Zr5GaIn2 (I4/mcm)

Zr5GaIn2 was modelled from Zr5GaSn2 (I4/mcm; itself a constructed crystal) by replacing Sn by Cd, then replacing Cd by In.

How was it computed?
r2SCAN: meta-GGA DFT (VASP), gave the structure
PBEsol: plane-wave DFT (GPAW), relaxed for itself
PET-OMat-S: machine-learned potential, relaxed for itself

Computing times, on virtual CPUs of a shared Intel Xeon server
Method | k-points | One run
r2SCAN (VASP) | 6×6×6 | not given
r2SCAN (GPAW) | 6×6×6 | 22 min on 8 CPUs
PBEsol (GPAW) | 6×6×6 | 7.9 min on 8 CPUs
PET-OMat-S | n/a | under 1 s on 1 CPU
One run is the wall time to compute the 16-atom cell from scratch, at fixed geometry with those k-points, plus any analysis of its bands, orbitals and charges, which differs between methods.

The density of states is a broadened average over interpolated bands, and can be 20% or more from the value at the Fermi level itself.

Where are the atoms?
The crystal is tetragonal (I4/mcm). Its primitive cell in POSCAR format:
Zr5GaIn2
1.0
-5.643 5.643 2.7287
5.643 -5.643 2.7287
5.643 5.643 -2.7287
Ga Zr In
2 10 4
Direct
0.75 0.75 0
0.25 0.25 0
0.25 0.75 0.5
0.75 0.25 0.5
0.7124 0.5749 0.2873
0.2876 0.4251 0.7127
0.5749 0.2876 0.8625
0.4251 0.7124 0.1375
0.7876 0.0749 0.8625
0.2124 0.9251 0.1375
0.9251 0.7876 0.7127
0.0749 0.2124 0.2873
0.1655 0.6655 0.8311
0.8345 0.3345 0.1689
0.6655 0.8345 0.5
0.3345 0.1655 0.5

What does the calculation predict?
Formation energy (eV/atom): r2SCAN gives −0.453, PBEsol gives −0.427, PET-OMat-S gives −0.360
Volume per atom (Å³): r2SCAN gives 21.72, PBEsol gives 20.92, PET-OMat-S gives 21.86
Bulk modulus (GPa): PET-OMat-S gives 100
Density of states within 0.4 eV of E_F (states/eV per atom): r2SCAN gives 1.01, PBEsol gives 1.07

It has no band gap in r2SCAN, and the states at the Fermi level are mainly Zr d.

What is known of its stability?
At 0 K, PET-OMat-S finds no imaginary vibration at the zone centre.